Relaxed structures: Co3Nb on amorphous HfO2

The learned potential PET-MAD made the oxide and the electrode by melting and quenching. DFT then relaxed the atoms toward forces of 0.1 eV/Å.

A periodic stack of oxide and electrode (Co71Hf42Nb24O84), relaxed in r2SCAN:
221
Lattice="10.5 0 0 0 10.5 0 0 0 25.5852" pbc="T T T"
O 8.874 3.117 0.147
Hf 3.904 5.819 0.214
Hf 5.454 0.194 0.268
O 1.233 2.231 0.81
O 7.016 9.215 0.79
Hf 6.912 7.073 0.937
O 0.267 7.829 1.108
O 0.608 4.697 1.488
O 9.022 0.735 1.561
O 3.364 4.314 1.595
O 5.465 5.827 1.593
O 4.604 9.474 1.643
O 3.045 6.925 1.76
O 1.898 10.034 1.807
Hf 10.444 9.668 1.942
O 6.076 1.138 2.002
O 8.749 6.575 2.149
Hf 1.863 3.295 2.445
Hf 0.24 6.314 2.531
Hf 3.158 8.807 2.85
Hf 6.725 9.639 2.828
O 6.602 7.655 2.855
Hf 4.134 5.481 3.184
O 8.779 9.011 3.217
Hf 8.958 1.852 3.299
O 5.254 3.723 3.448
Hf 4.84 1.737 3.465
O 2.834 1.8 3.469
O 0.184 2.94 3.547
O 1.155 7.911 3.518
O 10.455 0.262 3.69
O 2.213 4.928 3.844
O 8.008 3.453 3.952
O 5.08 10.252 4.033
Hf 8.258 7.117 4.091
O 4.211 7.382 4.078
O 7.609 0.56 4.189
O 9.806 5.637 4.24
O 2.435 9.781 4.708
Hf 1.326 1.104 4.993
O 6.867 5.962 5.01
Hf 6.381 3.949 5.225
O 6.988 8.624 5.165
O 5.623 1.971 5.332
Hf 9.049 9.964 5.263
O 9.642 1.756 5.399
Hf 9.697 3.856 5.378
O 4.466 5.132 5.405
O 9.663 8.028 5.444
Hf 1.196 8.345 5.526
Hf 5.348 7.175 5.717
O 1.712 2.901 5.754
Hf 6.032 10.456 5.916
Hf 2.346 4.826 6.018
O 2.328 6.849 6.102
O 0.381 10.17 6.213
O 4.72 8.994 6.41
O 8.024 3.835 6.464
O 0.323 4.926 6.71
O 7.912 10.397 6.872
Co 3.434 10.276 7.066
Co 2.763 2.302 7.331
Co 4.585 4.343 7.293
Co 5.114 1.964 7.551
Co 7.674 1.648 7.686
Co 3.335 6.856 7.794
Co 6.886 3.901 8.085
Co 1.162 10.234 8.06
Co 5.083 8.412 8.283
Co 7.168 9.77 8.647
Nb 0.289 4.707 8.714
Co 0.81 7.951 8.664
Co 2.719 4.204 8.837
Co 1.02 2.069 8.896
Nb 5.344 5.78 9.058
Co 8.973 3.026 9.221
Co 2.941 8.785 9.228
Nb 9.341 0.573 9.282
Nb 3.44 0.745 9.331
Co 8.225 5.991 9.355
Co 9.086 8.314 9.458
Co 4.811 3.225 9.627
Co 2.266 6.354 9.677
Nb 6.52 1.459 9.863
Co 6.704 7.808 9.929
Co 7.088 4.059 10.344
Co 5.3 9.694 10.312
Co 10.432 6.683 10.495
Co 4.277 7.381 10.619
Nb 0.824 9.72 10.551
Co 2.706 2.737 10.677
Co 9.317 4.575 10.981
Co 1.29 4.779 11.106
Co 7.982 9.687 11.06
Nb 0.2 2.471 11.185
Co 4.479 1.128 11.544
Nb 3.712 4.812 11.53
Co 8.221 2.21 11.571
Co 6.035 5.768 11.564
Co 3.287 9.48 11.603
Nb 8.169 6.914 11.849
Co 2.027 1.004 12.028
Co 5.883 3.013 12.049
Nb 2.014 7.276 12.04
Co 9.778 0.371 12.258
Co 10.007 8.341 12.362
Nb 5.479 8.46 12.555
Co 7.767 4.423 12.692
Nb 6.682 0.519 12.857
Co 3.712 2.711 12.985
Co 1.612 3.396 13.099
Nb 10.463 5.282 13.107
Co 4.37 6.438 13.13
Co 1.34 9.55 13.115
Co 9.665 2.702 13.529
Co 7.761 8.906 13.484
Nb 3.534 0.232 13.955
Co 6.773 6.561 13.956
Co 0.95 1.201 14.13
Co 7.515 2.515 14.081
Nb 5.499 4.429 14.158
Co 3.213 8.21 14.231
Co 0.883 7.522 14.335
Co 5.359 1.859 14.511
Nb 2.619 5.492 14.538
Co 9.152 7.122 14.48
Nb 9.559 9.977 14.615
Co 5.416 9.483 14.866
Co 3.116 2.842 15.149
Nb 8.406 4.745 15.151
Co 7.22 0.369 15.492
Co 1.466 9.453 15.454
Nb 0.631 3.267 15.589
Co 4.804 6.946 15.561
Co 0.202 5.736 15.793
Co 9.012 1.894 15.855
Nb 7.348 8.121 15.885
Co 2.454 0.825 16.19
Co 6.777 3.042 16.317
Co 4.373 4.128 16.535
Co 6.355 5.362 16.499
Co 2.187 7.116 16.452
Nb 3.637 9.088 16.646
Co 0.267 0.649 16.739
Nb 4.987 1.145 16.701
Nb 10.32 8.162 16.762
Co 2.081 4.654 16.98
Co 8.679 6.308 17.206
Co 8.704 10.19 17.233
Co 9.5 4.044 17.387
Co 5.833 9.37 17.407
Co 2.516 2.481 17.563
Nb 3.959 6.189 17.87
Co 0.493 5.992 18.023
Co 6.411 7.008 17.993
O 5.904 1.963 18.456
Hf 4.553 3.361 18.961
O 8.554 0.03 19.085
O 5.921 9.217 19.266
O 7.628 6.824 19.527
Hf 10.442 0.351 19.618
Hf 6.702 0.503 19.599
Hf 1.426 3.824 19.598
O 3.279 4.943 19.602
O 4.96 6.917 19.586
O 3.03 2.279 19.843
O 0.757 5.733 19.836
O 0.039 2.325 19.976
O 1.809 10.137 20.153
Hf 9.444 6.4 20.343
O 5.672 4.329 20.426
O 10.133 8.56 20.448
Hf 6.5 7.956 20.736
O 7.504 1.821 20.97
O 8.944 4.434 20.952
O 5.176 0.729 21.133
Hf 4.299 5.775 21.174
Hf 1.553 8.35 21.228
Hf 3.237 0.665 21.27
Hf 7.182 3.697 21.508
O 7.304 9.715 21.465
O 9.961 0.525 21.636
O 2.565 6.663 21.613
O 1.287 3.709 21.703
O 8.189 7.304 21.958
O 3.318 9.23 21.961
Hf 10.08 2.582 22.075
O 0.087 6.533 22.157
O 5.264 7.284 22.217
Hf 9.21 9.144 22.409
O 3.66 4.524 22.593
Hf 6.723 0.838 22.794
O 0.774 9.014 22.887
O 5.727 2.699 22.966
Hf 1.616 5.32 22.956
O 2.777 1.43 23.068
O 7.249 4.945 23.065
O 8.24 2.5 23.176
O 10.073 4.277 23.411
Hf 8.979 6.114 23.569
Hf 4.175 8.37 23.68
O 8.318 10.394 23.706
Hf 3.945 3.019 23.922
O 5.394 10.022 23.865
O 0.236 1.867 24.075
O 9.347 8.007 24.179
O 2.737 6.851 24.272
O 2.258 4.079 24.6
Hf 7.113 3.73 24.687
O 0.394 6.009 24.705
O 2.645 9.367 24.749
Hf 0.869 8.048 24.8
Hf 1.901 0.743 25.038
O 6.863 1.519 25.022
Hf 9.015 1.12 25.133
O 5.148 4.185 25.083
O 5.241 7.293 25.102
Hf 0.28 3.815 25.297
O 7.861 5.649 25.311
O 3.837 1.453 25.45
O 0.119 10.14 25.439

A periodic stack of oxide and electrode (Co71Hf42Nb24O84), relaxed in r2SCAN:
221
Lattice="10.5 0 0 0 10.5 0 0 0 25.133" pbc="T T T"
Hf 7.481 0.286 0.098
Hf 5.429 3.35 0.106
O 9.133 8.04 0.186
O 4.526 1.462 0.366
O 7.15 2.225 0.48
O 0.885 5.875 0.855
Hf 2.353 7.532 0.87
O 3.642 9.215 0.999
O 9.142 10.495 1.262
O 9.656 3.211 1.407
O 2.231 1.407 1.62
O 4.254 3.737 1.673
O 6.877 7.167 1.72
Hf 5.414 8.577 1.74
Hf 0.185 1.432 1.778
O 6.755 4.559 1.762
O 3.934 6.777 1.965
O 6.418 10.349 1.96
Hf 9.714 8.576 2.071
O 1.22 8.464 2.246
Hf 4.084 1.689 2.406
Hf 7.72 2.945 2.403
O 9.333 6.54 2.449
Hf 10.429 4.81 2.461
O 1.839 4.92 3.089
Hf 3.865 5.122 3.094
O 6.069 1.973 3.225
O 0.374 0.131 3.322
Hf 7.414 5.993 3.316
O 8.605 1.453 3.553
O 0.427 2.817 3.557
O 8.625 4.38 3.595
O 8.458 8.959 3.568
O 3.468 0.189 3.689
O 5.725 8.691 3.797
Hf 6.995 0.114 3.903
O 3.475 2.89 3.944
O 5.566 5.453 4.127
Hf 1.76 9.412 4.241
O 0.496 7.784 4.562
Hf 1.745 3.648 4.849
O 3.025 7.793 4.759
Hf 10.115 1.286 5.036
O 8.212 6.642 5.112
O 3.135 5.223 5.275
O 5.553 0.246 5.406
O 0.434 5.085 5.42
Hf 9.247 8.429 5.442
Hf 3.69 1.304 5.531
Hf 4.66 8.726 5.524
O 1.668 1.8 5.62
O 8.34 10.432 5.589
O 0.402 9.96 5.74
Hf 1.659 6.674 5.962
O 2.994 9.936 6.031
O 9.501 2.969 6.095
O 7.096 4.421 6.12
Hf 5.157 4.992 6.209
O 4.352 3.072 6.302
Hf 9.011 5.084 6.351
O 5.259 7.039 6.41
Co 8.092 1.576 6.788
O 10.161 7.023 6.751
Co 5.872 0.567 7.366
Co 1.551 9.756 7.529
Co 8.063 9.773 7.466
Co 7.067 3.579 7.859
Co 9.585 2.788 8.108
Nb 4.633 2.581 8.244
Co 4.08 9.779 8.152
Co 9.998 0.376 8.308
Co 7.623 7.621 8.4
Nb 10.115 8.173 8.441
Co 2.739 5.505 8.458
Nb 4.946 7.306 8.453
Co 2.57 8.002 8.696
Co 2.76 0.893 8.969
Co 4.838 4.84 9.042
Co 6.253 9.415 9.017
Co 0.571 4.336 9.149
Co 7.131 5.472 9.129
Nb 7.576 1.207 9.171
Co 0.775 1.965 9.516
Co 2.668 3.254 9.48
Co 1.019 6.551 9.491
Co 9.247 6.052 9.628
Co 8.644 9.494 9.936
Co 5.107 0.909 9.983
Co 6.431 3.246 10.04
Nb 1.026 9.862 10.353
Nb 8.899 3.656 10.497
Co 9.611 1.158 10.815
Co 4.223 6.687 10.806
Nb 4.05 9.218 10.844
Co 2.489 5.079 10.878
Nb 7.022 7.67 10.853
Co 5.968 5.318 11.14
Co 2.753 1.183 11.193
Co 9.913 7.796 11.236
Nb 4.394 3.106 11.311
Co 1.965 7.343 11.304
Co 6.579 10 11.357
Co 0.282 5.46 11.515
Co 7.16 1.696 11.575
Nb 1.104 3.044 11.827
Co 8.433 5.861 11.921
Co 4.997 0.978 12.502
Nb 9.002 9.909 12.506
Co 1.237 8.962 12.696
Co 9.098 2.113 12.896
Nb 6.887 3.827 12.86
Co 0.729 0.774 12.998
Nb 3.833 5.142 12.998
Co 3.612 7.753 13.015
Co 3.01 10.345 13.046
Co 6.111 6.504 13.132
Co 9.662 4.294 13.26
Co 8.184 7.774 13.335
Nb 5.669 9.017 13.478
Co 2.897 2.342 13.639
Nb 0.286 6.911 13.63
Co 7 0.988 13.81
Co 1.498 4.616 13.902
Co 8.107 5.618 14.296
Co 5.263 2.614 14.373
Co 0.371 2.704 14.535
Co 10.47 9.302 14.696
Co 4.45 0.397 14.791
Co 7.921 3.117 15.038
Nb 2.573 8.858 15.045
Co 5.95 4.91 15.118
Co 7.784 9.428 15.064
Co 1.826 0.788 15.188
Nb 9.315 0.91 15.219
Co 3.606 4.114 15.224
Nb 4.385 6.745 15.263
Co 6.82 7.238 15.461
Co 9.134 7.429 15.504
Co 2.066 5.957 15.706
Nb 10.062 5.093 15.959
Co 6.51 0.776 16.096
Co 5.23 9.001 16.083
Co 3.76 2.03 16.207
Co 0.746 7.771 16.544
Nb 1.677 3.201 16.635
Co 7.743 5.131 16.623
Co 9.591 2.777 16.853
Nb 5.999 3.186 16.87
Co 9.456 9.424 16.857
Co 3.642 10.3 17.014
Co 3.9 5.114 17.275
Co 3.164 7.76 17.299
Co 7.085 8.952 17.324
Nb 1.051 10.261 17.277
Co 1.21 5.921 17.825
Nb 5.973 6.509 17.768
Nb 8.951 7.412 18.016
Hf 8.224 0.51 18.543
O 8.882 2.491 18.632
O 1.927 2.865 18.658
Hf 3.733 1.974 18.829
O 5.564 2.863 18.822
O 4.008 0.057 19.013
Hf 8.521 4.545 18.978
O 4.515 7.869 19.081
O 1.153 0.3 19.23
O 4.824 5.315 19.186
O 7.768 8.955 19.209
O 7.453 6.387 19.32
Hf 5.658 9.511 19.382
O 1.939 5.71 19.546
Hf 0.237 2.278 19.617
O 10.302 4.275 19.898
O 9.854 7.592 19.903
O 6.746 0.706 20.139
Hf 3.549 6.596 20.241
O 9.422 0.754 20.433
Hf 0.169 9.452 20.445
O 7.503 3.76 20.515
Hf 5.481 3.89 20.612
O 3.87 2.552 20.827
Hf 0.396 6.039 20.846
O 1.787 7.948 20.85
Hf 7.823 7.511 21.048
O 6.123 8.678 21.245
O 1.053 2.319 21.443
O 3.841 4.921 21.529
O 8.925 5.78 21.522
O 9.001 9.079 21.632
O 6.245 5.661 21.818
Hf 7.575 1.262 21.902
O 4.053 7.444 22.113
O 1.428 5.023 22.225
Hf 2.652 3.287 22.331
O 6.329 2.846 22.424
O 0.783 9.925 22.378
O 8.97 2.688 22.584
Hf 7.827 4.401 22.6
Hf 2.266 8.267 22.849
O 0.289 7.212 22.892
O 6.483 0.233 23.239
Hf 0.207 1.654 23.227
O 7.716 7.763 23.197
Hf 5.565 8.895 23.196
Hf 4.653 5.741 23.252
O 2.481 1.571 23.394
O 3.707 9.631 23.444
Hf 9.716 8.871 23.515
O 8.951 0.346 23.641
O 3.957 3.937 23.927
O 0.756 3.438 24.005
Hf 0.498 5.394 24.077
O 2.658 6.599 24.136
O 6.436 4.896 24.236
O 8.948 5.372 24.206
O 5.396 7.173 24.429
O 1.441 8.9 24.67
Hf 2.704 0.354 24.934
Hf 7.456 6.729 24.923
O 0.653 0.828 25.017
O 6.488 9.06 25.1

A periodic stack of oxide and electrode (Co71Hf42Nb24O84), relaxed in r2SCAN:
221
Lattice="10.5 0 0 0 10.5 0 0 0 25.4008" pbc="T T T"
O 0.685 0.916 0.108
Hf 4.722 4.566 0.237
O 5.643 0.957 0.314
Hf 0.381 4.793 0.485
Hf 6.03 9.523 0.63
O 8.978 5.697 0.77
O 6.428 5.364 1.036
O 7.073 7.85 1.231
Hf 9.617 1.325 1.282
O 7.534 2.469 1.286
O 3.959 6.298 1.408
O 9.766 3.444 1.515
O 1.187 6.554 1.478
O 4.471 3.191 1.641
O 2.062 8.965 1.588
O 3.229 0.749 1.73
O 1.939 4.08 1.774
Hf 8.026 4.37 2.11
O 4.808 8.873 2.199
O 9.632 9.801 2.223
Hf 5.778 1.754 2.311
O 6.863 10.472 2.383
Hf 5.673 7.066 2.516
Hf 0.376 8.235 2.533
O 0.594 1.675 2.602
Hf 2.614 2.371 2.791
Hf 2.725 5.581 2.973
Hf 3.229 9.762 3.268
O 6.713 5.585 3.491
O 6.731 3.034 3.639
O 9.114 5.123 3.691
O 4.616 1.049 3.784
Hf 8.025 9.779 3.78
O 8.874 1.16 3.989
O 3.663 3.963 3.962
O 1.164 6.017 4.034
O 4.296 6.522 4.039
O 6.879 8.075 3.992
O 1.538 8.701 4.017
O 2.181 0.74 4.09
O 9.424 8.149 4.218
Hf 0.329 1.352 4.624
O 1.435 3.145 4.56
Hf 7.957 6.552 4.881
Hf 5.559 4.639 4.977
O 4.179 9.223 5.037
Hf 0.064 4.682 5.089
O 6.892 0.345 5.374
Hf 7.67 2.303 5.414
O 9.675 2.828 5.647
O 7.499 4.41 5.684
Hf 0.5 8.14 5.807
Hf 4.787 0.515 5.899
O 5.244 2.773 5.879
O 0.191 10.227 5.904
Hf 3.001 3.436 6.013
O 9.761 6.395 5.951
O 6.282 6.533 6.143
O 2.285 7.387 6.143
Hf 4.27 7.444 6.115
O 3.03 1.448 6.297
O 4.117 5.173 6.317
O 1.487 4.752 6.574
Co 9.893 2.574 7.602
Co 7.41 4.922 7.551
Co 6.81 0.474 7.711
Nb 0.398 0.108 7.913
Co 9.589 6.069 7.855
Co 1.833 6.646 7.904
Co 5.183 2.63 7.986
Co 5.079 9.152 8.104
Co 2.653 1.802 8.18
Co 7.479 2.658 8.157
Co 3.986 4.868 8.32
Co 2.751 9.385 8.374
Nb 1.197 4.173 8.5
Co 0.191 8.165 8.504
Nb 6.213 6.952 8.673
Co 3.86 7.183 8.806
Co 8.888 9.333 9.057
Co 4.694 0.691 9.17
Co 8.913 1.138 9.183
Co 5.95 4.317 9.426
Nb 8.876 4.226 9.535
Co 0.716 2.059 9.645
Co 8.429 7.005 9.56
Co 6.778 9.614 9.59
Co 0.163 6.072 9.918
Co 2.421 0.354 10.058
Co 2.48 5.46 10.172
Nb 3.446 3.102 10.268
Nb 1.904 7.957 10.332
Nb 6.593 2.007 10.375
Nb 4.431 8.983 10.633
Co 4.741 6.179 10.74
Co 0.261 10.294 10.728
Co 9.907 8.138 10.932
Co 6.954 5.553 11.131
Co 9.647 1.842 11.289
Co 8.497 10.19 11.355
Nb 0.509 4.134 11.528
Co 3.935 1.043 11.714
Co 8.09 3.594 11.701
Nb 7.067 7.997 11.691
Co 6.178 10.493 11.663
Co 9.063 6.027 11.827
Co 5.346 3.837 11.899
Co 1.462 1.649 12.066
Co 0.992 6.63 12.255
Nb 3.164 5.281 12.613
Nb 1.968 9.574 12.587
Co 7.858 1.497 12.704
Co 3.628 7.669 12.769
Co 5.611 6.127 13.051
Co 3.183 2.889 13.161
Co 4.71 9.76 13.167
Co 9.985 0.435 13.316
Nb 9.766 8.36 13.327
Co 9.663 2.918 13.444
Nb 5.601 1.88 13.487
Co 7.335 9.831 13.741
Co 1.11 4.407 13.755
Nb 7.527 4.518 13.861
Co 7.723 7.168 13.945
Co 9.809 5.667 14.033
Co 3.2 0.705 14.085
Co 4.859 4.281 14.331
Co 5.547 8.083 14.289
Nb 1.541 7.009 14.653
Nb 1.258 2.014 14.806
Co 1.021 9.898 14.909
Co 3.936 6.502 15.02
Nb 8.196 1.448 15.135
Co 3.284 8.925 15.118
Co 2.673 4.46 15.423
Co 6.277 6.086 15.501
Co 9.167 9.604 15.483
Nb 5.463 0.13 15.673
Co 3.851 2.398 15.735
Co 6.161 2.994 15.765
Nb 9.812 3.661 15.875
Co 7.124 8.503 15.973
Nb 9.206 6.753 16.067
Co 2.662 0.31 16.415
Co 0.625 8.483 16.646
Co 0.892 5.342 16.742
Co 7.434 4.449 16.873
Nb 4.533 4.889 16.924
Nb 10.476 0.528 17.034
Nb 4.81 8.093 16.958
Co 1.637 3.036 17.12
Co 2.47 7.025 17.102
Co 7.545 0.055 17.173
Co 7.097 6.684 17.527
Co 8.329 2.328 17.578
Co 8.819 8.63 17.642
Co 5.963 1.99 17.738
Co 9.424 4.932 17.911
O 4.022 4.741 18.836
O 4.354 8.563 18.865
O 0.44 0.37 19.06
O 6.195 6.546 19.233
O 1.981 7.036 19.219
Hf 0.67 8.823 19.394
O 5.839 2.846 19.55
O 9.135 8.641 19.479
O 8.427 1.763 19.601
O 1.795 3.319 19.578
O 9.727 4.27 19.659
Hf 7.249 4.716 19.682
Hf 10.4 2.263 19.761
Hf 1.089 5.204 19.773
Hf 4.109 6.6 19.756
Hf 7.241 8.208 20.055
O 6.352 10.191 20.252
Hf 3.916 3.43 20.445
Hf 4.263 9.889 20.433
O 3.799 1.33 20.543
O 8.107 6.254 20.736
O 2.262 9.399 20.721
Hf 6.918 1.639 20.888
O 5.346 5.037 21.036
O 2.833 5.393 21.02
O 5.052 7.889 21.195
O 7.635 3.588 21.412
O 0.189 8 21.428
O 10.456 2.17 21.671
O 0.337 5.395 21.735
O 7.944 8.434 21.907
O 5.376 2.636 22.127
O 2.809 3.226 22.298
Hf 9.305 6.675 22.271
O 4.459 10.042 22.506
Hf 1.377 9.093 22.585
Hf 6.377 4.517 22.672
O 7.34 0.862 22.829
Hf 3.782 1.522 22.844
Hf 1.958 5.026 22.956
O 10.141 10.253 22.995
O 1.993 0.501 23.135
O 2.854 7.462 23.096
Hf 4.814 8.079 23.198
O 8.106 5.404 23.416
Hf 0.315 1.781 23.538
Hf 8.359 9.603 23.485
O 5.666 6.206 23.891
O 9.048 7.744 24.11
O 0.882 3.66 24.218
O 6.534 8.617 24.222
O 6.031 3.527 24.447
O 0.86 6.197 24.355
O 9.145 2.148 24.622
O 3.209 5.281 24.579
O 1.395 8.893 24.615
O 3.449 1.727 24.717
Hf 7.178 1.808 24.672
Hf 7.546 6.671 24.976
O 4.056 8.912 25.044
Hf 2.401 7.308 25.287
Hf 2.496 0.037 25.388
O 8.002 10.462 25.355

A periodic stack of oxide and electrode (Co71Hf42Nb24O84), relaxed in r2SCAN:
221
Lattice="10.5 0 0 0 10.5 0 0 0 25.0813" pbc="T T T"
O 9.506 0.67 0.109
Hf 5.447 4.89 0.072
O 4.672 0.88 0.177
Hf 3.041 7.58 0.202
Hf 3.098 2.393 0.295
Hf 7.271 7.65 0.566
O 1.172 1.775 0.685
O 8.981 6.38 0.93
O 7.122 0.188 0.992
O 8.885 3.264 0.98
O 1.297 6.883 1.258
O 3.889 6.108 1.414
O 3.058 9.341 1.375
Hf 7.091 2.311 1.517
O 5.248 3.355 1.509
O 5.508 8.244 1.544
O 6.643 5.82 1.667
O 0.591 9.858 1.724
O 2.794 3.837 1.792
Hf 5.001 10.254 1.763
Hf 9.102 10.022 1.935
Hf 8.829 4.907 2.235
O 3.291 1.371 2.288
O 0.252 4.246 2.483
O 7.982 8.385 2.466
Hf 1.985 5.546 2.562
O 8.61 1.237 2.825
Hf 5.234 6.474 2.95
O 5.786 1.372 2.983
O 7.467 3.625 2.996
Hf 2.022 10.466 2.995
Hf 4.176 3.054 3.205
O 4.288 9.971 3.711
O 0.897 1.427 3.936
O 3.284 6.726 3.854
O 5.377 4.73 4.05
O 9.621 9.586 4.048
O 8.412 5.875 4.119
Hf 0.69 3.356 4.28
O 2.661 4.107 4.256
O 0.776 5.745 4.278
O 5.87 7.745 4.378
Hf 7.895 8.255 4.434
O 2.007 9.257 4.676
Hf 8.836 1.079 4.811
O 9.298 3.278 4.936
Hf 5.551 0.672 5.042
Hf 7.183 4.14 4.982
O 7.317 10.098 4.966
O 4.138 2.151 5.054
Hf 3.91 8.465 5.06
O 7.049 2.108 5.26
Hf 2.519 5.624 5.754
Hf 9.816 5.809 5.854
O 9.199 7.783 5.926
Hf 0.384 9.012 5.901
O 0.904 4.269 6.241
O 10.048 0.355 6.257
O 1.124 7.046 6.262
O 4.806 9.703 6.317
O 3.86 7.003 6.366
O 7.836 5.289 6.566
Nb 4.036 2.689 7.035
Co 6.652 2.381 7.164
Co 4.771 0.539 7.72
Co 4.806 6.804 7.939
Nb 6.355 4.712 8.037
Co 9.464 7.883 8.079
Co 9.049 2.8 8.169
Co 1.189 6.947 8.227
Co 5.863 8.98 8.201
Nb 9.95 0.393 8.275
Nb 0.905 4.345 8.301
Co 3.679 4.699 8.323
Co 2.345 0.828 8.381
Co 8.959 5.354 8.359
Co 1.069 9.204 8.605
Nb 6.999 0.735 9.016
Co 6.936 7.048 9.121
Co 5.222 2.624 9.173
Nb 3.443 8.701 9.247
Co 0.644 2.238 9.332
Co 8.043 9.036 9.267
Co 7.444 3.262 9.653
Co 2.499 6.111 9.919
Co 4.369 0.502 10.008
Nb 2.961 3.008 10.026
Co 4.86 6.209 10.095
Co 9.58 4.057 10.331
Nb 10.069 6.615 10.271
Co 9.935 9.27 10.461
Co 7.614 5.455 10.626
Nb 1.773 0.141 10.756
Co 1.539 8.072 10.773
Nb 5.795 8.853 10.792
Nb 9.209 1.646 10.989
Co 1.237 4.479 10.964
Co 6.465 1.564 11.258
Nb 5.557 4.003 11.279
Co 8.014 7.698 11.445
Co 8 10.135 11.435
Co 1.007 2.134 11.707
Co 3.643 7.556 11.779
Co 3.478 5.158 11.85
Co 4.083 1.842 12.053
Co 7.881 3.52 12.138
Co 5.913 6.664 12.102
Co 3.86 9.961 12.063
Co 10.304 8.021 12.505
Co 10.422 10.496 12.504
Co 10.098 4.063 12.64
Co 6.117 10.398 12.823
Nb 1.426 6.374 13.006
Co 1.968 8.97 13
Nb 2.059 3.537 13.242
Nb 8.779 6.036 13.176
Co 8.122 1.164 13.443
Co 2.174 0.81 13.47
Co 6.2 2.442 13.508
Co 6.405 4.997 13.616
Co 4.357 3.634 13.683
Nb 8.556 9.13 13.691
Co 4.173 6.081 13.905
Nb 10.357 1.937 14.149
Co 6.715 7.498 14.072
Co 4.54 0.805 14.2
Nb 4.494 8.618 14.189
Co 0.378 9.506 14.641
Nb 8.193 3.744 14.78
Co 0.315 4.694 14.805
Co 10.196 7.165 15.049
Co 6.697 9.849 15.048
Co 2.219 7.613 15.097
Co 2.705 4.805 15.309
Co 2.65 9.952 15.37
Nb 3.14 2.179 15.734
Co 8.974 0.435 15.849
Nb 5.372 4.358 15.82
Co 7.383 6.159 15.768
Nb 6.683 1.67 15.882
Co 0.937 0.907 16.05
Co 5.835 8.081 16.349
Co 3.982 6.579 16.363
Co 4.705 10.354 16.43
Nb 8.621 8.399 16.507
Co 9.435 5.416 16.596
Co 9.349 2.541 16.729
Co 1.051 3.385 16.737
Co 0.968 8.914 16.797
Nb 1.396 6.12 16.866
Co 7.513 4.196 17.294
Co 3.291 8.64 17.251
Co 6.845 10.052 17.41
Co 4.95 2.248 17.497
Co 3.457 4.12 17.511
Co 5.891 6.09 17.558
Co 2.793 0.622 17.667
O 9.96 9.141 18.064
Hf 0.036 0.666 18.472
O 0.332 2.776 18.623
O 1.512 6.187 18.947
Hf 7.361 1.967 18.982
Hf 10.317 7.417 19.144
O 7.492 3.932 19.207
O 3.623 8.553 19.217
O 5.395 1.648 19.315
O 6.365 9.798 19.256
O 3.137 4.447 19.448
Hf 3.657 6.557 19.369
O 5.599 6.108 19.47
O 8.297 7.662 19.515
O 8.778 0.625 19.569
O 2.923 1.058 19.632
Hf 1.021 4.242 19.837
O 9.7 5.586 20.046
Hf 4.444 10.203 20
Hf 7.501 5.749 20.086
Hf 4.133 2.892 20.297
O 0.542 0.689 20.48
O 0.736 8.253 20.6
Hf 7.43 9.029 20.741
O 7.478 2.062 21.063
O 10.26 3.322 21.311
O 2.4 3.077 21.427
Hf 9.411 1.434 21.481
O 3.603 6.863 21.495
O 6.915 7.226 21.532
O 5.173 3.884 21.649
O 1.347 5.45 21.614
Hf 2.072 0.994 21.724
O 4.262 1.195 21.685
O 5.503 9.341 21.656
O 2.775 9.6 21.745
O 7.826 4.756 21.905
O 8.525 10.057 22.127
Hf 9.798 5.164 22.186
Hf 1.791 7.775 22.152
Hf 6.772 3.067 22.655
O 10.087 7.113 22.737
Hf 5.413 7.419 22.856
O 0.383 0.987 23.03
Hf 2.81 4.694 22.97
Hf 4.633 0.027 23.319
O 6.378 1.093 23.35
O 8.714 2.24 23.321
O 2.714 0.789 23.846
O 4.257 6.022 23.879
O 1.9 6.355 23.904
O 4.014 8.607 23.86
O 6.535 8.938 24.044
Hf 7.915 10.469 24.023
O 1.685 3.509 24.104
O 4.178 3.561 24.13
O 10.012 4.864 24.147
O 6.623 6.377 24.216
O 1.303 8.623 24.167
Hf 10.217 2.823 24.634
O 6.801 3.524 24.656
Hf 10.424 6.952 24.699
Hf 0.964 0.018 24.772
O 8.996 8.72 25.065
